Relaxed surfaces of VAsO5 (P1)

Miller indices refer to the conventional cell with roughly a = 5.3 Å, b = 5.5 Å, c = 15.2 Å, alpha = 74.2°, beta = 85.6°, gamma = 60.1°. A slab's termination, or an adsorbate's site, needn't be the most stable one. Unless it was free, the lattice is the bulk crystal's, which may come from another functional.

A (101) slab (9 As, 45 O and 9 V atoms), relaxed in r2SCAN with the first 24 atoms held:
63
Lattice="5.477 0 0 1.4729 15.6804 0 0 0 27.4095" pbc="T T F"
O 0.969 8.263 11.424
O 3.836 7.997 11.497
As 1.732 4.081 11.596
O 1.388 12.783 11.766
O 4.934 10.385 12.026
O 2.138 5.743 12.148
O 0.228 1.325 12.655
As 4.135 14.691 12.845
O 2.022 3.301 13.168
V 1.39 13.004 13.32
O 5.313 9.868 13.35
O 1.145 10.157 13.551
V 1.308 1.773 13.718
O 2.558 0.524 13.788
O 2.881 13.831 13.782
O 5.496 14.033 13.772
O 4.967 5.023 13.928
O 1.246 11.441 14.208
As 2.221 7.411 15.067
O 0.547 2.037 15.286
V 4.985 5.496 15.437
O 3.633 6.59 15.741
O 1.024 6.324 15.813
As 4.396 2.408 15.913
O 3.994 14.675 7.283
O 3.236 3.835 8.198
As 5.144 0.669 8.448
As 6.079 6.442 8.373
O 2.589 12.013 8.494
O 2.244 13.164 8.827
V 3.891 14.702 8.851
O 5.202 7.71 8.984
O 4.279 11.931 9.095
O 5.14 2.231 9.328
O 5.416 5.068 9.34
O 1.038 0.036 9.374
V 4.251 3.74 9.407
O 5.321 15.604 9.422
O 2.175 6.659 9.62
O 4.359 13.067 9.699
As 5.006 9.126 10.658
O 3.35 3.772 10.942
V 2.309 7.204 11.185
O 4.151 11.072 16.091
O 2.151 8.707 16.347
O 4.816 4.056 16.47
As 1.48 12.965 17.202
O 4.394 15.174 17.234
O 4.68 1.624 17.52
V 4.189 11.273 17.646
O 2.565 8.177 17.666
O 3.88 8.426 17.83
V 4.112 0.012 18.132
O 5.694 12.087 18.098
O 2.822 12.291 18.131
O 1.36 14.471 18.197
O 2.554 3.122 18.259
O 4.04 9.699 18.503
V 3.808 2.469 19.424
As 1.532 3.961 19.505
O 3.552 0.743 19.693
O 5.508 2.999 19.715
O 2.762 3.224 20.665

A (101) slab (9 As, 45 O and 9 V atoms), relaxed in r2SCAN with the first 25 atoms held:
63
Lattice="5.477 0 0 1.4729 15.6804 0 0 0 28.8678" pbc="T T F"
O 2.303 6.697 11.596
O 4.059 13.114 11.877
As 5.033 9.084 12.736
O 3.36 3.711 12.955
V 2.321 7.17 13.105
O 0.969 8.263 13.409
O 3.836 7.997 13.482
As 1.732 4.081 13.582
O 1.388 12.783 13.751
O 4.934 10.385 14.011
O 2.138 5.743 14.133
O 0.228 1.325 14.64
As 4.135 14.691 14.83
O 2.022 3.301 15.153
O 5.313 9.868 15.335
V 1.39 13.004 15.305
O 1.145 10.157 15.537
V 1.308 1.773 15.703
O 2.558 0.524 15.773
O 2.881 13.831 15.767
O 5.496 14.033 15.757
O 4.967 5.023 15.913
O 1.246 11.441 16.193
As 2.221 7.411 17.052
O 0.547 2.037 17.271
O 5.682 7.687 7.387
As 2.672 9.948 7.498
O 2.991 11.583 7.629
V 5.48 8.565 8.688
O 3.904 9.285 8.711
O 1.286 9.742 8.71
O 2.756 12.449 9.443
O 3.854 14.441 9.649
O 5.642 7.441 10.145
As 0.989 5.922 10.164
O 3.305 3.615 10.253
O 3.005 11.853 10.432
As 0.146 0.539 10.674
V 4.203 14.621 11.219
O 5.422 5.1 11.261
O 5.259 2.197 11.475
V 4.315 3.622 11.476
O 5.835 15.342 11.494
O 1.453 0.127 11.772
V 4.989 5.496 17.433
O 3.65 6.611 17.7
As 4.332 2.412 17.837
O 1.041 6.312 17.796
O 4.127 11.095 17.912
O 2.149 8.739 18.268
O 4.773 4.072 18.417
O 4.35 15.009 18.762
As 1.611 13.109 19.078
O 4.419 1.636 19.368
V 4.27 11.347 19.461
O 2.6 8.253 19.625
O 3.896 8.508 19.753
O 5.845 12.058 19.809
V 5.343 15.642 19.887
O 2.973 12.435 19.979
O 6.804 14.537 20.013
O 4.076 9.812 20.371
O 3.066 0.005 21.286

A (110) slab (9 As, 45 O and 9 V atoms), relaxed in r2SCAN with the first 23 atoms held:
63
Lattice="5.417 0 0 -2.3814 14.9241 0 0 0 28.1825" pbc="T T F"
As 1.506 4.966 11.732
O -1.72 11.116 11.865
V 2.65 12.214 12.311
O 1.295 11.397 13.099
As 1.011 9.623 13.155
O 3.952 7.429 13.344
O -2.025 13.368 13.424
O 1.27 5.042 13.488
O 1.242 0.963 13.669
As -0.473 14.19 13.723
O 3.194 3.277 14.292
O -0.332 9.699 14.319
O 2.241 9.295 14.404
V 3.804 8.487 14.509
O 0.225 1.173 14.711
V 2.024 4.172 14.835
O -0.53 14.017 15.481
O 0.759 3.179 15.652
O 0.833 1.742 15.78
O 2.686 5.36 15.963
O 4.012 7.639 16.047
As 4.35 5.906 16.317
O 1.124 12.056 16.451
O 0.481 10.034 7.286
As 2.616 8.453 8.53
O 0.461 6.258 8.721
O 3.449 9.923 8.809
V -0.107 10.217 8.764
O 0.685 2.804 8.925
O 0.275 11.675 9.288
O 3.587 2.632 9.617
O 0.942 8.742 9.639
As 2.267 14.324 9.623
O 3.647 7.539 9.731
O 2.866 0.178 9.888
V -0.038 7.174 9.903
V -0.115 2.454 10.234
O 0.007 0.688 10.537
O 3.184 2.446 10.9
O 2.121 13.188 10.943
O 2.764 0.742 11.063
O 0.4 6.386 11.386
O 0.312 3.683 11.467
V 0.123 13.192 16.897
O -1.201 12.38 17.727
As -1.386 10.579 17.764
O 1.424 8.362 17.938
O 0.99 14.345 17.947
O 4.116 6.043 18.052
O 0.213 0.686 18.827
O 2.696 10.55 18.921
O -0.149 10.301 19.009
V 1.365 9.408 19.119
As 2.068 14.56 19.287
O 2.158 1.485 19.474
V 3.974 5.631 19.754
O 4.253 4.093 19.958
O 2.99 0.963 20.195
O 2.333 5.993 20.336
O 2.051 13.403 20.402
O -0.268 6.602 20.636
O 1.508 8.558 20.675
As 1.301 6.957 21.401

A (011) slab (18 As, 90 O and 18 V atoms), relaxed in r2SCAN with the first 58 atoms held:
126
Lattice="10.6825 0 0 1.5684 14.6344 0 0 0 28.7874" pbc="T T F"
As 5.93 12.316 11.545
As 11.272 12.316 11.545
O 5.448 2.002 11.651
O 10.789 2.002 11.651
O 4.528 8.207 11.794
O 9.869 8.207 11.794
As 4.875 3.693 12.022
As 10.216 3.693 12.022
O 2.224 12.622 12.162
O 7.565 12.622 12.162
O 2.253 1.694 12.379
O 7.594 1.694 12.379
As 2.869 8.074 12.421
As 8.21 8.074 12.421
O 2.431 0.262 12.455
O 7.773 0.262 12.455
O 1.039 4.249 12.762
O 6.38 4.249 12.762
O 2.996 6.344 12.892
O 8.337 6.344 12.892
V 2.864 13.797 13.324
V 8.205 13.797 13.324
V 1.811 5.426 13.827
V 7.152 5.426 13.827
O 3.291 8.718 14.029
O 8.632 8.718 14.029
O 1.677 14.594 13.971
O 7.018 14.594 13.971
O 0.73 6.438 14.384
O 6.072 6.438 14.384
O 3.722 12.915 14.59
O 9.063 12.915 14.59
O 1.228 10.367 14.776
O 6.57 10.367 14.776
O 2.611 4.576 15.153
O 7.953 4.576 15.153
V 2.486 9.589 15.334
V 7.827 9.589 15.334
O 4.26 2.197 16.014
O 9.601 2.197 16.014
O 3.557 10.764 16.109
O 8.898 10.764 16.109
As 3.321 12.525 16.288
As 8.662 12.525 16.288
O 2.839 2.211 16.394
O 8.18 2.211 16.394
O 1.918 8.415 16.536
O 7.26 8.415 16.536
As 2.265 3.902 16.765
As 7.606 3.902 16.765
O 4.956 12.831 16.904
O 10.297 12.831 16.904
O 4.985 1.903 17.121
O 10.326 1.903 17.121
O 5.163 0.471 17.198
O 10.504 0.471 17.198
As 5.601 8.283 17.163
As 10.942 8.283 17.163
O 10.085 0.886 7.221
O 10.787 14.34 7.228
O 5.18 13.771 7.429
As 8.637 2.009 7.641
O 9.604 3.555 8.048
O 4.06 4.04 7.984
O 5.927 5.983 8.128
O 5.774 0.73 8.173
O 11.225 5.878 8.161
As 1.841 7.193 8.319
As 7.212 7.159 8.356
O 5.95 1.942 8.553
V 5.796 14.31 8.809
V 9.937 5 8.896
V 4.528 5.191 8.935
O 8.517 5.975 9.028
V 10.447 14.125 9.004
O 3.128 6.314 9.142
O 9.105 13.313 9.054
O 8.601 1.27 9.247
O 4.467 9.434 9.381
O 9.596 9.42 9.405
O 3.219 0.722 9.476
O 1.197 7.951 9.769
O 6.7 7.864 9.874
O 6.194 12.902 9.957
O 11.589 13.248 10.045
O 10.496 4.555 10.446
O 5.085 4.553 10.47
V 5.468 9.051 10.54
V 10.693 9.091 10.488
O 11.48 10.599 10.997
O 6.183 10.494 11.191
O 1.553 1.989 11.279
O 6.865 1.985 11.271
O 9.117 4.526 17.419
O 3.77 4.48 17.504
O 5.78 6.613 17.817
O 11.063 6.71 17.957
V 5.843 13.822 18.079
V 11.195 13.814 18.078
O 11.089 9.42 18.53
V 4.475 5.703 18.598
O 5.763 9.281 18.612
V 9.9 5.528 18.681
O 1.733 12.79 18.875
O 7.055 12.805 18.884
O 3.36 6.745 18.974
O 4.833 14.442 19.117
O 10.196 14.424 19.13
O 7.454 3.517 19.639
O 8.777 6.241 19.551
O 10.785 4.511 19.739
O 3.791 11.257 19.684
O 9.122 11.306 19.694
V 5.156 10.141 20.039
V 10.498 10.179 20.003
O 5.134 4.989 20.083
As 2.45 12.212 20.416
As 7.776 12.231 20.426
O 6.557 2.715 20.563
O 6.567 10.973 20.746
O 1.231 10.979 20.756
As 6.609 4.481 20.897
O 10.011 9.084 21.015
O 4.672 9.105 21.113
O 10.16 4.507 21.402
O 10.684 3.658 22.074

A (100) slab (9 As, 45 O and 9 V atoms), relaxed in r2SCAN with the first 24 atoms held:
63
Lattice="5.477 0 0 -1.34 14.657 0 0 0 28.3214" pbc="T T F"
O 2.022 6.144 11.806
O 0.228 4.105 11.898
O -0.51 8.014 12.025
O 4.052 14.465 12.291
As 2.221 10.632 12.411
As 2.662 1.949 12.76
V 1.308 4.847 12.782
O 2.558 3.673 13.216
O 2.121 12.25 13.247
V -0.492 8.91 13.328
O 3.633 10.045 13.296
O 1.024 9.812 13.444
V 5.394 0.477 13.712
O 4.024 1.594 13.841
O 1.408 1.403 13.909
O 0.547 5.561 14.203
As 4.396 6.099 14.692
O -0.675 7.85 14.73
O 2.5 12.146 14.664
O 3.809 12.482 14.771
O 3.91 13.902 15.02
O 4.686 5.816 16.424
O 2.892 3.777 16.516
O 2.154 7.686 16.643
O 1.901 2.095 5.742
O 2.078 5.721 6.41
As 4.859 4.113 6.63
O 0.918 14.283 7.234
V 2.025 2.479 7.269
O 4.589 5.731 7.429
O 3.544 3.345 7.552
V 2.942 6.335 7.589
O 2.724 8.123 7.603
O 0.642 3.512 7.719
O 1.462 13.393 7.86
O 2.034 0.976 8.181
O 1.115 10.299 8.559
V 2.43 9.284 8.884
O 2.298 5.878 9.159
O 3.844 10.137 9.179
As -0.229 11.471 9.381
O 2.029 8.276 10.243
As 1.177 6.662 10.321
O 0.07 11.289 10.969
O 1.241 14.1 16.832
As -0.819 10.268 17.066
As -0.105 1.614 17.296
V 3.986 4.507 17.392
O -0.227 3.349 17.784
O 0.581 9.565 17.886
O -0.756 11.888 17.865
V 2.003 8.536 17.966
V 2.611 0.127 18.245
O 3.441 9.534 18.157
O 4.118 1.044 18.415
O 1.251 1.262 18.367
O 3.266 5.194 18.87
O 1.817 7.408 19.339
O -0.273 11.79 19.286
O 1.009 12.121 19.307
As 1.659 5.648 19.47
O 1.127 13.562 19.544
O 1.419 5.183 21.003
